Relaxed surfaces of MgZrO3 (R-3)

Miller indices refer to the conventional cell with roughly a = 5.4 Å, c = 14.0 Å. A slab's termination, or an adsorbate's site, needn't be the most stable one. Unless it was free, the lattice is the bulk crystal's, which may come from another functional.

A (11-20) slab (6 Mg, 18 O and 6 Zr atoms), relaxed in r2SCAN:
30
Lattice="5.626 0 0 0.5668 7.7327 0 0 0 22.4732" pbc="T T F"
O 0.177 2.023 7.639
O 2.356 6.929 7.844
O 3.812 4.632 7.905
Zr 4.279 6.461 8.465
Zr 1.495 1.068 8.582
Mg 4.28 2.809 8.595
Mg 1.964 4.955 8.746
O 3.664 0.785 9.073
O 2.167 3.027 9.421
O 5.915 5.766 9.519
O 3.244 5.935 10.235
O 0.837 0.767 10.466
O 4.982 3.079 10.542
Mg 4.465 1.036 11.034
Zr 4.808 5.001 11.202
Zr 1.384 2.732 11.271
Mg 1.728 6.696 11.439
O 1.211 4.653 11.931
O 5.356 6.966 12.008
O 2.949 1.798 12.238
O 0.278 1.967 12.954
O 4.026 4.705 13.052
O 2.529 6.948 13.401
Mg 4.229 2.777 13.727
Mg 1.913 4.924 13.878
Zr 4.698 6.665 13.891
Zr 1.914 1.272 14.008
O 3.837 0.804 14.629
O 2.381 3.101 14.568
O 6.016 5.71 14.834

A (11-20) slab with F added as an adsorbate (1 F, 6 Mg, 18 O and 6 Zr atoms, net moment 1 μB), relaxed in r2SCAN with the first 17 atoms held:
31
Lattice="5.626 0 0 0.5668 7.7327 0 0 0 22.4732" pbc="T T F"
O 0.177 2.023 6.389
O 2.356 6.929 6.594
O 3.812 4.632 6.655
Zr 4.279 6.461 7.215
Zr 1.495 1.068 7.332
Mg 4.28 2.809 7.345
Mg 1.964 4.955 7.496
O 3.664 0.785 7.823
O 2.167 3.027 8.171
O 5.915 5.766 8.269
O 3.244 5.935 8.985
O 0.837 0.767 9.216
O 4.982 3.079 9.292
Mg 4.465 1.036 9.784
Zr 1.384 2.732 10.021
Zr 4.808 5.001 9.952
Mg 1.728 6.696 10.189
O 1.272 4.66 10.748
O 5.385 6.946 10.818
O 2.912 1.806 10.933
O 0.196 1.91 11.7
O 2.763 6.96 11.79
O 4.199 4.613 11.869
Mg 4.045 2.624 12.354
Mg 2.298 5.082 12.58
Zr 1.568 0.868 12.785
Zr 4.731 6.798 12.767
O 2.003 3.113 13.178
O 3.517 0.881 13.412
O 0.898 7.15 13.539
F 3.504 5.739 14.074

A (11-20) slab with F added as an adsorbate (1 F, 6 Mg, 18 O and 6 Zr atoms, net moment 1 μB), relaxed in r2SCAN with the first 17 atoms held:
31
Lattice="5.626 0 0 0.5668 7.7327 0 0 0 22.4732" pbc="T T F"
O 0.177 2.023 6.389
O 2.356 6.929 6.594
O 3.812 4.632 6.655
Zr 4.279 6.461 7.215
Zr 1.495 1.068 7.332
Mg 4.28 2.809 7.345
Mg 1.964 4.955 7.496
O 3.664 0.785 7.823
O 2.167 3.027 8.171
O 5.915 5.766 8.269
O 3.244 5.935 8.985
O 0.837 0.767 9.216
O 4.982 3.079 9.292
Mg 4.465 1.036 9.784
Zr 1.384 2.732 10.021
Zr 4.808 5.001 9.952
Mg 1.728 6.696 10.189
O 1.212 4.688 10.667
O 5.311 6.995 10.759
O 2.93 1.819 10.934
O 0.195 1.962 11.677
O 4.084 4.73 11.863
O 2.488 6.903 12.132
Mg 4.092 2.708 12.416
Mg 1.902 4.918 12.563
Zr 4.519 6.834 12.568
Zr 1.663 1.329 12.971
O 2.285 3.159 13.28
O 3.668 0.852 13.364
O 5.786 5.49 13.492
F 0.64 0.536 14.424

A (11-20) slab (6 Mg, 18 O and 6 Zr atoms), relaxed in HSE06+D4 with the first 17 atoms held:
30
Lattice="5.626 0 0 0.5668 7.7327 0 0 0 22.4732" pbc="T T F"
O 0.177 2.023 6.389
O 2.356 6.929 6.594
O 3.812 4.632 6.655
Zr 4.279 6.461 7.215
Zr 1.495 1.068 7.332
Mg 4.28 2.809 7.345
Mg 1.964 4.955 7.496
O 3.664 0.785 7.823
O 2.167 3.027 8.171
O 5.915 5.766 8.269
O 3.244 5.935 8.985
O 0.837 0.767 9.216
O 4.982 3.079 9.292
Mg 4.465 1.036 9.784
Zr 1.384 2.732 10.021
Zr 4.808 5.001 9.952
Mg 1.728 6.696 10.189
O 1.2 4.645 10.672
O 5.352 6.956 10.753
O 2.949 1.799 10.969
O 0.294 1.976 11.7
O 4.026 4.711 11.785
O 2.534 6.952 12.135
Mg 4.238 2.787 12.444
Mg 1.9 4.913 12.61
Zr 4.69 6.656 12.622
Zr 1.937 1.272 12.727
O 3.836 0.79 13.347
O 2.395 3.094 13.287
O 6.008 5.708 13.551

A (11-20) slab with F added as an adsorbate (1 F, 6 Mg, 18 O and 6 Zr atoms, net moment 1 μB), relaxed in HSE06+D4 with the first 17 atoms held:
31
Lattice="5.626 0 0 0.5668 7.7327 0 0 0 22.4732" pbc="T T F"
O 0.177 2.023 6.389
O 2.356 6.929 6.594
O 3.812 4.632 6.655
Zr 4.279 6.461 7.215
Zr 1.495 1.068 7.332
Mg 4.28 2.809 7.345
Mg 1.964 4.955 7.496
O 3.664 0.785 7.823
O 2.167 3.027 8.171
O 5.915 5.766 8.269
O 3.244 5.935 8.985
O 0.837 0.767 9.216
O 4.982 3.079 9.292
Mg 4.465 1.036 9.784
Zr 1.384 2.732 10.021
Zr 4.808 5.001 9.952
Mg 1.728 6.696 10.189
O 1.266 4.649 10.742
O 5.381 6.936 10.811
O 2.905 1.812 10.929
O 0.207 1.912 11.68
O 4.195 4.607 11.847
O 2.769 6.959 11.781
Mg 4.066 2.62 12.321
Mg 2.328 5.077 12.546
Zr 4.736 6.823 12.749
Zr 1.574 0.873 12.75
O 2.005 3.131 13.187
O 3.511 0.889 13.377
O 0.89 7.2 13.511
F 3.527 5.746 14.041
